Relaxed structures from a DFT study of these cases:
- the reaction OH* + AcOH → OAc* + H2O (AcOH = acetic acid) on wurtzite CoO(0001) with 5.7 bridging OH per nm² (a model of cobalt's native oxide)
- the reaction AcOH → OAc* + H* (by O-H scission; AcOH = acetic acid) on wurtzite CoO(0001) with 5.7 bridging OH per nm² (a model of cobalt's native oxide)
- acetic acid adsorbed on wurtzite CoO(0001) with 5.7 bridging OH per nm² (a model of cobalt's native oxide)

They can include metastable forms and reference structures, such as a clean host or a free molecule. Learned potentials proposed many of the starting structures, and made any amorphous part.

A slab (C2Co48H20O58), relaxed in r2SCAN+rVV10 with the first 40 atoms held:
128
Lattice="12.7368 0 0 -6.3684 11.0304 0 0 0 27.5" pbc="T T F"
H 1.754 0.906 6.001
H 8.122 0.905 6.001
H 0.161 3.662 6
H 6.529 3.664 6.001
H -1.429 6.42 6.001
H 4.937 6.42 6.001
H -3.023 9.176 6.001
H 3.343 9.178 6.001
O 1.616 0.842 6.953
O 7.983 0.842 6.953
O 4.662 0.851 7.036
O 11.029 0.853 7.035
O 0.023 3.598 6.952
O 3.07 3.609 7.035
O 6.391 3.6 6.953
O 9.437 3.61 7.036
O -1.568 6.356 6.953
O 1.477 6.366 7.036
O 4.799 6.357 6.953
O 7.845 6.368 7.035
O -3.161 9.113 6.953
O -0.115 9.124 7.035
O 3.206 9.114 6.953
O 6.253 9.126 7.036
Co -0.131 1.685 7.573
Co 6.238 1.686 7.574
Co -1.722 4.443 7.574
Co 4.645 4.444 7.574
Co -3.314 7.199 7.574
Co 3.053 7.201 7.574
Co -4.906 9.958 7.574
Co 1.46 9.959 7.574
Co 3.228 1.888 7.74
Co 9.595 1.89 7.74
Co 1.635 4.645 7.739
Co 8.002 4.647 7.74
Co 0.044 7.403 7.741
Co 6.411 7.405 7.74
Co -1.55 10.16 7.74
Co 4.818 10.162 7.739
O 6.34 1.804 9.53
O -0.08 1.892 9.516
O 4.762 4.515 9.517
O -1.688 4.667 9.511
O 3.184 7.275 9.523
O -3.258 7.424 9.506
O 1.583 10.054 9.515
O -4.862 10.174 9.511
O 3.24 1.759 9.684
O 9.542 1.92 9.701
O 1.606 4.568 9.683
O 7.933 4.661 9.709
O 0.066 7.313 9.704
O 6.326 7.417 9.705
O -1.521 10.071 9.701
O 4.743 10.193 9.697
Co 7.944 0.876 10.124
Co -0.096 3.74 10.14
Co -1.66 6.511 10.139
Co 3.173 9.122 10.148
Co -3.252 9.273 10.126
Co 1.519 0.986 10.167
Co 6.345 3.628 10.217
Co 4.759 6.338 10.187
Co 3.193 3.612 10.316
Co 7.945 6.525 10.345
Co 4.823 0.875 10.408
Co 11.127 1.008 10.391
Co 9.533 3.765 10.385
Co 1.65 6.391 10.399
Co 0.062 9.15 10.39
Co 6.338 9.283 10.352
O 8.038 0.682 12.026
O -3.335 9.383 12.037
O 1.461 1.109 12.077
O -0.194 3.836 12.053
O 4.901 6.076 12.102
O -1.743 6.625 12.055
O 3.28 8.898 12.053
O 6.469 3.505 12.155
O 3.183 3.535 12.251
O 7.917 6.636 12.336
O 6.293 9.371 12.348
O 4.91 0.787 12.397
O 11.088 1.073 12.389
O 9.504 3.83 12.39
O 1.738 6.31 12.396
O 0.135 9.063 12.388
Co 6.195 7.462 12.743
Co 7.829 4.734 12.824
Co -3.211 7.619 12.84
Co 1.808 9.956 12.831
Co -4.825 10.355 12.821
Co 6.571 1.683 12.878
Co 9.376 1.914 12.866
Co -0.031 2.067 12.854
Co 4.855 4.308 12.919
Co 1.548 4.409 12.864
Co -1.631 4.849 12.853
Co 3.441 7.148 12.86
Co 0.008 7.167 12.868
Co -1.594 9.93 12.861
Co 4.585 10.191 12.858
Co 3.185 1.671 13.026
O -0.638 5.882 14.236
O -2.237 8.651 14.241
O 3.173 10.248 14.248
O 2.484 0.263 14.277
O 7.984 1.896 14.28
O 0.916 3.134 14.25
O 4.875 7.439 14.262
O 4.544 2.891 14.419
O 6.647 5.164 14.47
H 6.206 6.006 14.694
H -0.067 5.39 14.836
H -1.656 8.153 14.827
H 4.758 8.2 14.842
H -3.328 10.729 14.825
H 3.02 11.02 14.806
H 1.49 2.692 14.885
H 7.881 2.524 15.004
H 6.375 4.456 15.178
H 5.093 0.486 15.522
C 5.154 2.608 15.52
O 6.013 3.348 16.04
C 4.81 1.308 16.187
H 3.733 1.238 16.343
H 5.343 1.212 17.128

A slab (C2Co48H20O58), relaxed in r2SCAN+rVV10 with the first 40 atoms held:
128
Lattice="12.7368 0 0 -6.3684 11.0304 0 0 0 27.5" pbc="T T F"
H 1.754 0.906 6.001
H 8.122 0.905 6.001
H 0.161 3.662 6
H 6.529 3.664 6.001
H -1.429 6.42 6.001
H 4.937 6.42 6.001
H -3.023 9.176 6.001
H 3.343 9.178 6.001
O 1.616 0.842 6.953
O 7.983 0.842 6.953
O 4.662 0.851 7.036
O 11.029 0.853 7.035
O 0.023 3.598 6.952
O 3.07 3.609 7.035
O 6.391 3.6 6.953
O 9.437 3.61 7.036
O -1.568 6.356 6.953
O 1.477 6.366 7.036
O 4.799 6.357 6.953
O 7.845 6.368 7.035
O -3.161 9.113 6.953
O -0.115 9.124 7.035
O 3.206 9.114 6.953
O 6.253 9.126 7.036
Co -0.131 1.685 7.573
Co 6.238 1.686 7.574
Co -1.722 4.443 7.574
Co 4.645 4.444 7.574
Co -3.314 7.199 7.574
Co 3.053 7.201 7.574
Co -4.906 9.958 7.574
Co 1.46 9.959 7.574
Co 3.228 1.888 7.74
Co 9.595 1.89 7.74
Co 1.635 4.645 7.739
Co 8.002 4.647 7.74
Co 0.044 7.403 7.741
Co 6.411 7.405 7.74
Co -1.55 10.16 7.74
Co 4.818 10.162 7.739
O 6.343 1.797 9.524
O -0.075 1.892 9.517
O 4.763 4.515 9.516
O -1.683 4.657 9.514
O 3.172 7.287 9.517
O -3.26 7.416 9.508
O 1.577 10.056 9.516
O -4.858 10.187 9.512
O 3.244 1.784 9.691
O 9.538 1.92 9.703
O 1.633 4.555 9.693
O 7.936 4.664 9.709
O 0.064 7.305 9.704
O 6.346 7.433 9.701
O -1.529 10.055 9.697
O 4.745 10.195 9.697
Co 7.942 0.876 10.136
Co -0.082 3.742 10.138
Co 4.765 6.355 10.133
Co -1.662 6.503 10.139
Co 3.169 9.132 10.147
Co -3.26 9.266 10.129
Co 1.529 0.998 10.174
Co 6.348 3.62 10.204
Co 4.822 0.867 10.385
Co 11.128 1.012 10.387
Co 3.219 3.621 10.375
Co 9.532 3.764 10.39
Co 1.65 6.384 10.395
Co 7.946 6.523 10.36
Co 0.06 9.143 10.387
Co 6.345 9.295 10.355
O 8.015 0.687 12.038
O 4.897 6.132 12.038
O -3.359 9.352 12.042
O 1.484 1.123 12.086
O 6.463 3.473 12.132
O -0.187 3.839 12.053
O -1.753 6.609 12.055
O 3.275 8.913 12.052
O 3.233 3.55 12.331
O 4.909 0.731 12.355
O 11.086 1.082 12.385
O 9.487 3.83 12.401
O 1.731 6.302 12.395
O 7.898 6.608 12.36
O 0.137 9.042 12.385
O 6.292 9.386 12.353
Co 6.19 7.48 12.746
Co -0.026 2.066 12.849
Co 7.793 4.708 12.814
Co 3.429 7.156 12.834
Co -3.224 7.591 12.848
Co -1.603 9.89 12.844
Co 1.796 9.96 12.835
Co -4.821 10.364 12.827
Co 6.533 1.664 12.923
Co 9.365 1.909 12.864
Co 1.56 4.398 12.867
Co 4.897 4.386 12.918
Co -1.636 4.835 12.855
Co 0 7.148 12.866
Co 4.58 10.202 12.859
Co 3.231 1.645 13.036
O -0.647 5.87 14.241
O -2.244 8.626 14.242
O 3.165 10.259 14.248
O 2.503 0.254 14.287
O 7.99 1.9 14.295
O 4.756 2.651 14.334
O 0.914 3.128 14.254
O 4.86 7.429 14.259
O 6.346 5.091 14.396
H 5.986 5.96 14.675
H 9.378 0.002 14.804
H -0.071 5.372 14.831
H -1.657 8.126 14.82
H -3.31 10.708 14.824
H 1.484 2.673 14.882
H 4.739 8.179 14.852
H 7.913 2.538 15.012
H 6.216 4.386 15.177
C 5.24 2.479 15.511
H 5.195 0.355 15.608
O 5.991 3.314 16.066
C 4.906 1.206 16.232
H 3.826 1.143 16.38
H 5.423 1.159 17.186

A slab (C2Co48H20O58), relaxed in r2SCAN+rVV10 with the first 40 atoms held:
128
Lattice="12.7368 0 0 -6.3684 11.0304 0 0 0 27.5" pbc="T T F"
H 1.754 0.906 6.001
H 8.122 0.905 6.001
H 0.161 3.662 6
H 6.529 3.664 6.001
H -1.429 6.42 6.001
H 4.937 6.42 6.001
H -3.023 9.176 6.001
H 3.343 9.178 6.001
O 1.616 0.842 6.953
O 7.983 0.842 6.953
O 4.662 0.851 7.036
O 11.029 0.853 7.035
O 0.023 3.598 6.952
O 3.07 3.609 7.035
O 6.391 3.6 6.953
O 9.437 3.61 7.036
O -1.568 6.356 6.953
O 1.477 6.366 7.036
O 4.799 6.357 6.953
O 7.845 6.368 7.035
O -3.161 9.113 6.953
O -0.115 9.124 7.035
O 3.206 9.114 6.953
O 6.253 9.126 7.036
Co -0.131 1.685 7.573
Co 6.238 1.686 7.574
Co -1.722 4.443 7.574
Co 4.645 4.444 7.574
Co -3.314 7.199 7.574
Co 3.053 7.201 7.574
Co -4.906 9.958 7.574
Co 1.46 9.959 7.574
Co 3.228 1.888 7.74
Co 9.595 1.89 7.74
Co 1.635 4.645 7.739
Co 8.002 4.647 7.74
Co 0.044 7.403 7.741
Co 6.411 7.405 7.74
Co -1.55 10.16 7.74
Co 4.818 10.162 7.739
O 6.348 1.772 9.514
O -0.077 1.88 9.515
O 4.751 4.53 9.515
O -1.679 4.642 9.52
O 3.163 7.278 9.517
O -3.229 7.377 9.532
O 1.604 10.053 9.499
O -4.847 10.15 9.517
O 3.239 1.794 9.704
O 9.551 1.898 9.695
O 1.653 4.549 9.703
O 7.924 4.677 9.695
O 0.052 7.294 9.707
O 6.372 7.424 9.705
O -1.559 10.076 9.69
O 4.777 10.175 9.703
Co 7.953 0.862 10.129
Co 1.526 0.966 10.138
Co 6.348 3.614 10.144
Co -0.07 3.73 10.116
Co 4.775 6.377 10.13
Co 3.189 9.124 10.138
Co -1.645 6.469 10.213
Co -3.252 9.23 10.154
Co 9.508 3.749 10.349
Co 0.052 9.163 10.32
Co 4.827 0.875 10.399
Co 11.13 0.988 10.393
Co 3.236 3.627 10.397
Co 1.642 6.382 10.404
Co 7.957 6.517 10.406
Co 6.361 9.269 10.403
O 8.033 0.673 12.027
O 6.42 3.416 12.046
O -0.138 3.831 12.039
O 4.875 6.18 12.033
O 3.261 8.921 12.039
O 1.436 1.063 12.057
O -3.334 9.297 12.072
O -1.637 6.499 12.16
O 9.409 3.783 12.333
O 0.116 9.144 12.274
O 4.892 0.799 12.39
O 11.081 1.048 12.393
O 3.293 3.535 12.401
O 1.709 6.281 12.409
O 7.947 6.58 12.409
O 6.317 9.334 12.402
Co -0.042 2.042 12.817
Co -1.691 4.682 12.804
Co 1.783 9.954 12.832
Co 3.173 1.63 12.877
Co 6.566 1.673 12.87
Co 9.357 1.884 12.864
Co 1.577 4.389 12.868
Co 4.959 4.436 12.857
Co 7.742 4.664 12.873
Co 3.395 7.174 12.854
Co 0.058 7.274 12.862
Co 6.213 7.414 12.872
Co -3.138 7.53 12.878
Co -1.595 9.924 12.89
Co 4.585 10.156 12.879
Co -4.791 10.313 12.855
O 2.548 0.337 14.241
O -2.151 8.589 14.239
O 7.954 1.96 14.267
O 0.889 3.104 14.264
O 6.33 4.757 14.26
O 4.779 7.487 14.253
O 3.145 10.243 14.258
O -1.181 4.811 14.759
H 6.188 5.511 14.843
O -0.333 7.249 14.767
H 3.003 11.014 14.821
H 1.462 2.621 14.87
H 7.836 2.701 14.87
H -0.415 4.207 14.88
H -0.851 5.761 14.911
H 4.642 8.23 14.851
H -3.227 10.921 14.856
C -1.169 8.251 15.186
O -0.422 9.486 15.314
H 0.476 9.233 15.56
H -2.452 7.014 16.385
C -1.826 7.899 16.51
H -2.442 8.729 16.853
H -1.062 7.685 17.258

A slab (C2Co48H20O58), relaxed in r2SCAN+rVV10 with the first 40 atoms held:
128
Lattice="12.7368 0 0 -6.3684 11.0304 0 0 0 27.5" pbc="T T F"
H 1.754 0.906 6.001
H 8.122 0.905 6.001
H 0.161 3.662 6
H 6.529 3.664 6.001
H -1.429 6.42 6.001
H 4.937 6.42 6.001
H -3.023 9.176 6.001
H 3.343 9.178 6.001
O 1.616 0.842 6.953
O 7.983 0.842 6.953
O 4.662 0.851 7.036
O 11.029 0.853 7.035
O 0.023 3.598 6.952
O 3.07 3.609 7.035
O 6.391 3.6 6.953
O 9.437 3.61 7.036
O -1.568 6.356 6.953
O 1.477 6.366 7.036
O 4.799 6.357 6.953
O 7.845 6.368 7.035
O -3.161 9.113 6.953
O -0.115 9.124 7.035
O 3.206 9.114 6.953
O 6.253 9.126 7.036
Co -0.131 1.685 7.573
Co 6.238 1.686 7.574
Co -1.722 4.443 7.574
Co 4.645 4.444 7.574
Co -3.314 7.199 7.574
Co 3.053 7.201 7.574
Co -4.906 9.958 7.574
Co 1.46 9.959 7.574
Co 3.228 1.888 7.74
Co 9.595 1.89 7.74
Co 1.635 4.645 7.739
Co 8.002 4.647 7.74
Co 0.044 7.403 7.741
Co 6.411 7.405 7.74
Co -1.55 10.16 7.74
Co 4.818 10.162 7.739
O 6.352 1.765 9.514
O -0.076 1.906 9.514
O 4.752 4.545 9.517
O -1.683 4.679 9.521
O 3.166 7.292 9.511
O -3.28 7.428 9.513
O 1.587 10.056 9.507
O -4.843 10.151 9.529
O 3.247 1.79 9.701
O 9.55 1.918 9.702
O 1.642 4.532 9.697
O 7.943 4.637 9.686
O 0.027 7.29 9.707
O 6.325 7.449 9.687
O -1.548 10.062 9.71
O 4.779 10.196 9.699
Co 7.962 0.87 10.138
Co 1.521 0.975 10.127
Co 6.345 3.614 10.131
Co -0.091 3.752 10.147
Co 3.191 9.141 10.121
Co 4.767 6.387 10.17
Co -1.71 6.511 10.192
Co -3.259 9.247 10.208
Co 7.908 6.505 10.315
Co 0.06 9.145 10.347
Co 4.832 0.874 10.39
Co 11.137 1.009 10.391
Co 3.238 3.629 10.386
Co 9.538 3.764 10.394
Co 1.639 6.378 10.35
Co 6.352 9.278 10.421
O 8.061 0.67 12.041
O 1.442 1.094 12.041
O 6.427 3.405 12.032
O 3.29 8.944 12.022
O -0.193 3.892 12.066
O 4.887 6.204 12.067
O -1.825 6.718 12.119
O -3.269 9.351 12.151
O 1.731 6.279 12.344
O 7.843 6.494 12.261
O 0.177 9.049 12.339
O 4.906 0.796 12.397
O 11.1 1.075 12.389
O 3.313 3.55 12.384
O 9.519 3.84 12.394
O 6.332 9.352 12.404
Co -0.032 2.091 12.825
Co 7.775 4.635 12.842
Co 0.025 7.151 12.761
Co 3.385 7.194 12.83
Co -1.524 9.925 12.809
Co 1.833 9.953 12.843
Co 3.179 1.658 12.871
Co 6.586 1.676 12.856
Co 9.391 1.921 12.865
Co 1.583 4.394 12.856
Co 4.982 4.453 12.853
Co -1.648 4.909 12.852
Co -3.403 7.565 12.931
Co 4.624 10.18 12.856
Co -4.797 10.358 12.876
Co 6.237 7.406 13.033
O 0.937 3.123 14.225
O -0.645 5.987 14.242
O 2.492 0.433 14.263
O 7.968 1.992 14.253
O 6.372 4.709 14.261
O 4.669 7.51 14.287
O 3.205 10.248 14.261
O 7.953 8.007 14.431
O -1.809 8.662 14.431
H -1.262 7.897 14.69
H 1.521 2.617 14.801
H 7.824 2.748 14.833
H -0.051 5.504 14.828
H 4.465 8.28 14.83
H 3.062 11.012 14.831
H 6.273 5.439 14.881
H 2.981 0.043 14.995
H -2.537 8.806 15.165
C -4.718 8.661 15.539
H 6.15 9.661 15.604
O -3.645 9.05 16.046
C 6.727 8.978 16.234
H 6.133 8.072 16.356
H 6.919 9.448 17.195

A slab (C2Co48H20O58), relaxed in r2SCAN+rVV10 with the first 40 atoms held:
128
Lattice="12.7368 0 0 -6.3684 11.0304 0 0 0 27.5" pbc="T T F"
H 1.754 0.906 6.001
H 8.122 0.905 6.001
H 0.161 3.662 6
H 6.529 3.664 6.001
H -1.429 6.42 6.001
H 4.937 6.42 6.001
H -3.023 9.176 6.001
H 3.343 9.178 6.001
O 1.616 0.842 6.953
O 7.983 0.842 6.953
O 4.662 0.851 7.036
O 11.029 0.853 7.035
O 0.023 3.598 6.952
O 3.07 3.609 7.035
O 6.391 3.6 6.953
O 9.437 3.61 7.036
O -1.568 6.356 6.953
O 1.477 6.366 7.036
O 4.799 6.357 6.953
O 7.845 6.368 7.035
O -3.161 9.113 6.953
O -0.115 9.124 7.035
O 3.206 9.114 6.953
O 6.253 9.126 7.036
Co -0.131 1.685 7.573
Co 6.238 1.686 7.574
Co -1.722 4.443 7.574
Co 4.645 4.444 7.574
Co -3.314 7.199 7.574
Co 3.053 7.201 7.574
Co -4.906 9.958 7.574
Co 1.46 9.959 7.574
Co 3.228 1.888 7.74
Co 9.595 1.89 7.74
Co 1.635 4.645 7.739
Co 8.002 4.647 7.74
Co 0.044 7.403 7.741
Co 6.411 7.405 7.74
Co -1.55 10.16 7.74
Co 4.818 10.162 7.739
O 6.362 1.794 9.507
O -0.032 1.856 9.543
O -1.678 4.636 9.517
O 4.792 4.55 9.501
O 3.159 7.297 9.515
O -3.276 7.393 9.515
O 1.555 10.066 9.519
O -4.871 10.187 9.529
O 3.223 1.798 9.702
O 9.555 1.904 9.709
O 1.606 4.568 9.684
O 7.94 4.655 9.707
O 0.048 7.302 9.7
O 6.357 7.428 9.696
O -1.546 10.021 9.684
O 4.734 10.196 9.693
Co -0.082 3.715 10.147
Co 4.763 6.387 10.138
Co -1.669 6.483 10.132
Co 3.15 9.143 10.139
Co -3.277 9.242 10.117
Co 7.949 0.88 10.163
Co 6.355 3.616 10.202
Co 4.835 0.851 10.3
Co 1.546 0.966 10.268
Co 3.23 3.675 10.308
Co 11.144 1.004 10.408
Co 9.527 3.751 10.398
Co 1.639 6.394 10.394
Co 7.93 6.501 10.388
Co 0.051 9.135 10.389
Co 6.319 9.279 10.353
O 4.845 6.196 12.037
O 3.226 8.952 12.042
O -3.362 9.33 12.04
O 8.003 0.701 12.066
O 6.389 3.397 12.102
O -0.183 3.792 12.063
O -1.759 6.585 12.051
O 1.627 1.051 12.242
O 4.924 0.66 12.257
O 3.264 3.683 12.261
O 6.236 9.335 12.342
O 11.126 1.081 12.412
O 9.469 3.816 12.397
O 1.703 6.312 12.387
O 7.875 6.563 12.382
O 0.117 9.024 12.393
Co 3.378 1.787 12.737
Co -1.645 4.801 12.843
Co -3.249 7.542 12.808
Co -1.612 9.855 12.819
Co 1.758 9.975 12.849
Co -4.867 10.245 12.823
Co 9.37 1.903 12.885
Co 0.036 2.044 12.893
Co 1.558 4.415 12.873
Co 4.94 4.473 12.922
Co 7.74 4.637 12.881
Co -0.019 7.131 12.879
Co 3.374 7.207 12.85
Co 6.166 7.425 12.855
Co 4.553 10.197 12.874
Co 6.495 1.644 12.978
O -0.669 5.841 14.237
O 7.96 1.98 14.301
O 4.506 2.236 14.323
O 0.986 3.125 14.25
O 6.348 4.834 14.29
O 4.755 7.517 14.257
O -2.31 8.608 14.254
O 3.131 10.286 14.256
H 9.359 0.013 14.836
H -0.097 5.354 14.84
H 6.24 5.646 14.8
H 4.627 8.271 14.843
O -4.322 10.291 14.782
H 1.605 2.695 14.861
H 7.849 2.726 14.901
H -1.74 8.122 14.86
H -3.552 9.675 14.852
H 2.339 0.132 15.148
C 4.101 2.065 15.534
O 2.977 1.602 15.811
H 5.524 3.415 16.362
H 5.886 1.717 16.616
C 5.076 2.451 16.608
H 4.597 2.47 17.583

A slab (C2Co48H20O58), relaxed in r2SCAN+rVV10 with the first 40 atoms held:
128
Lattice="12.7368 0 0 -6.3684 11.0304 0 0 0 27.5" pbc="T T F"
H 1.754 0.906 6.001
H 8.122 0.905 6.001
H 0.161 3.662 6
H 6.529 3.664 6.001
H -1.429 6.42 6.001
H 4.937 6.42 6.001
H -3.023 9.176 6.001
H 3.343 9.178 6.001
O 1.616 0.842 6.953
O 7.983 0.842 6.953
O 4.662 0.851 7.036
O 11.029 0.853 7.035
O 0.023 3.598 6.952
O 3.07 3.609 7.035
O 6.391 3.6 6.953
O 9.437 3.61 7.036
O -1.568 6.356 6.953
O 1.477 6.366 7.036
O 4.799 6.357 6.953
O 7.845 6.368 7.035
O -3.161 9.113 6.953
O -0.115 9.124 7.035
O 3.206 9.114 6.953
O 6.253 9.126 7.036
Co -0.131 1.685 7.573
Co 6.238 1.686 7.574
Co -1.722 4.443 7.574
Co 4.645 4.444 7.574
Co -3.314 7.199 7.574
Co 3.053 7.201 7.574
Co -4.906 9.958 7.574
Co 1.46 9.959 7.574
Co 3.228 1.888 7.74
Co 9.595 1.89 7.74
Co 1.635 4.645 7.739
Co 8.002 4.647 7.74
Co 0.044 7.403 7.741
Co 6.411 7.405 7.74
Co -1.55 10.16 7.74
Co 4.818 10.162 7.739
O 6.351 1.777 9.511
O -0.097 1.913 9.512
O 4.771 4.541 9.507
O -1.658 4.636 9.529
O 3.167 7.281 9.514
O -3.261 7.421 9.514
O 1.567 10.061 9.517
O -4.867 10.194 9.52
O 3.213 1.775 9.706
O 9.509 1.934 9.686
O 1.637 4.547 9.709
O 7.963 4.681 9.7
O 0.063 7.305 9.702
O 6.365 7.433 9.702
O -1.542 10.048 9.698
O 4.759 10.152 9.686
Co 6.375 3.627 10.122
Co 4.777 6.385 10.138
Co -1.663 6.491 10.128
Co 3.161 9.13 10.131
Co -3.276 9.266 10.147
Co 7.951 0.872 10.171
Co 1.475 0.997 10.189
Co -0.074 3.732 10.207
Co 11.092 0.989 10.315
Co 3.244 3.629 10.347
Co 4.824 0.864 10.35
Co 9.536 3.762 10.42
Co 1.648 6.389 10.391
Co 7.952 6.524 10.392
Co 0.054 9.144 10.386
Co 6.353 9.279 10.395
O 6.473 3.429 12.022
O 4.876 6.185 12.041
O -1.743 6.608 12.042
O 3.242 8.919 12.032
O 8.072 0.69 12.068
O 1.361 1.2 12.116
O -3.376 9.407 12.067
O -0.087 3.834 12.151
O 4.916 0.763 12.344
O 11.027 0.978 12.261
O 3.36 3.533 12.34
O 9.515 3.837 12.403
O 1.721 6.31 12.397
O 7.915 6.59 12.389
O 0.129 9.065 12.384
O 6.334 9.353 12.394
Co 3.209 1.635 12.759
Co 6.569 1.679 12.831
Co 1.658 4.408 12.809
Co 5.016 4.438 12.844
Co -3.217 7.606 12.826
Co 4.589 10.149 12.843
Co -0.217 2.047 12.93
Co 7.807 4.664 12.857
Co -1.614 4.842 12.878
Co -0.005 7.173 12.872
Co 3.4 7.19 12.856
Co 6.206 7.435 12.866
Co -1.601 9.909 12.856
Co 1.797 9.969 12.853
Co -4.834 10.422 12.852
Co 9.422 1.893 13.033
O 2.537 0.473 14.242
O -2.247 8.638 14.225
O 7.853 1.997 14.287
O 6.388 4.732 14.261
O -0.691 5.947 14.264
O 4.782 7.506 14.253
O 3.187 10.223 14.261
O 11.137 2.498 14.427
O 1.376 3.142 14.431
H 1.92 2.373 14.686
H 7.648 2.765 14.833
H 6.245 5.495 14.833
H -1.665 8.133 14.804
H 4.639 8.261 14.835
H -3.239 11.023 14.832
H 3.087 10.954 14.881
H -0.202 5.558 14.997
H 0.648 3.285 15.165
C -1.533 3.147 15.538
H 9.333 4.145 15.606
O -0.46 3.531 16.046
C 9.913 3.462 16.235
H 9.32 2.556 16.356
H 10.105 3.931 17.195

A slab (C2Co48H20O58), relaxed in r2SCAN+rVV10 with the first 40 atoms held:
128
Lattice="12.7368 0 0 -6.3684 11.0304 0 0 0 27.5" pbc="T T F"
H 1.754 0.906 6.001
H 8.122 0.905 6.001
H 0.161 3.662 6
H 6.529 3.664 6.001
H -1.429 6.42 6.001
H 4.937 6.42 6.001
H -3.023 9.176 6.001
H 3.343 9.178 6.001
O 1.616 0.842 6.953
O 7.983 0.842 6.953
O 4.662 0.851 7.036
O 11.029 0.853 7.035
O 0.023 3.598 6.952
O 3.07 3.609 7.035
O 6.391 3.6 6.953
O 9.437 3.61 7.036
O -1.568 6.356 6.953
O 1.477 6.366 7.036
O 4.799 6.357 6.953
O 7.845 6.368 7.035
O -3.161 9.113 6.953
O -0.115 9.124 7.035
O 3.206 9.114 6.953
O 6.253 9.126 7.036
Co -0.131 1.685 7.573
Co 6.238 1.686 7.574
Co -1.722 4.443 7.574
Co 4.645 4.444 7.574
Co -3.314 7.199 7.574
Co 3.053 7.201 7.574
Co -4.906 9.958 7.574
Co 1.46 9.959 7.574
Co 3.228 1.888 7.74
Co 9.595 1.89 7.74
Co 1.635 4.645 7.739
Co 8.002 4.647 7.74
Co 0.044 7.403 7.741
Co 6.411 7.405 7.74
Co -1.55 10.16 7.74
Co 4.818 10.162 7.739
O 6.323 1.765 9.523
O -0.085 1.888 9.518
O 4.781 4.542 9.505
O -1.664 4.644 9.519
O 3.172 7.295 9.514
O -3.253 7.397 9.511
O 1.578 10.049 9.513
O -4.857 10.151 9.508
O 3.242 1.792 9.695
O 9.533 1.912 9.705
O 1.655 4.554 9.703
O 7.963 4.671 9.703
O 0.062 7.311 9.706
O 6.366 7.426 9.7
O -1.521 10.095 9.707
O 4.763 10.198 9.7
Co 7.935 0.867 10.132
Co 1.529 0.973 10.116
Co 6.373 3.614 10.129
Co -0.063 3.734 10.139
Co 4.775 6.381 10.135
Co -1.655 6.49 10.146
Co 3.181 9.141 10.139
Co -3.237 9.251 10.098
Co 11.118 1.008 10.404
Co 3.259 3.629 10.369
Co 9.542 3.757 10.4
Co 1.654 6.393 10.388
Co 7.951 6.518 10.394
Co 0.054 9.153 10.388
Co 6.342 9.273 10.379
Co 4.804 0.89 10.456
O 7.999 0.669 12.038
O 1.446 1.017 12.024
O 6.489 3.418 12.03
O 4.867 6.186 12.038
O 3.272 8.95 12.041
O -3.304 9.329 12.011
O -0.111 3.831 12.072
O -1.739 6.576 12.065
O 3.365 3.563 12.333
O 11.066 1.077 12.409
O 9.523 3.82 12.402
O 1.724 6.328 12.393
O 7.92 6.581 12.392
O 0.111 9.062 12.386
O 6.282 9.318 12.37
O 4.795 0.826 12.464
Co -4.813 10.269 12.747
Co -0.014 2.028 12.774
Co 1.645 4.424 12.808
Co 5.016 4.434 12.836
Co -3.204 7.577 12.849
Co 1.782 9.949 12.839
Co 6.517 1.668 12.856
Co 9.338 1.902 12.869
Co 7.806 4.663 12.869
Co -1.594 4.805 12.862
Co -0.008 7.166 12.876
Co 3.405 7.207 12.857
Co 6.199 7.411 12.872
Co -1.609 9.94 12.862
Co 4.591 10.182 12.91
Co 3.038 1.724 13.091
O 1.395 2.839 14.024
O -0.623 5.868 14.248
O -2.253 8.649 14.243
O 2.446 0.14 14.317
O 7.918 1.973 14.263
O 6.382 4.736 14.253
O 4.784 7.495 14.266
O 3.131 10.257 14.261
H 7.768 2.739 14.829
H 6.238 5.488 14.839
H -3.315 10.574 14.776
H 2.967 11.014 14.833
H -0.055 5.466 14.911
H -1.681 8.182 14.862
H 4.673 8.246 14.86
H 1.297 2.734 14.988
H 1.089 0.297 15.094
O 0.11 0.22 15.391
H 10.436 1.633 15.915
C -0.249 1.219 16.189
O 0.487 2.143 16.488
H 10.735 0.091 16.728
C 11.066 1.125 16.654
H 10.953 1.645 17.601
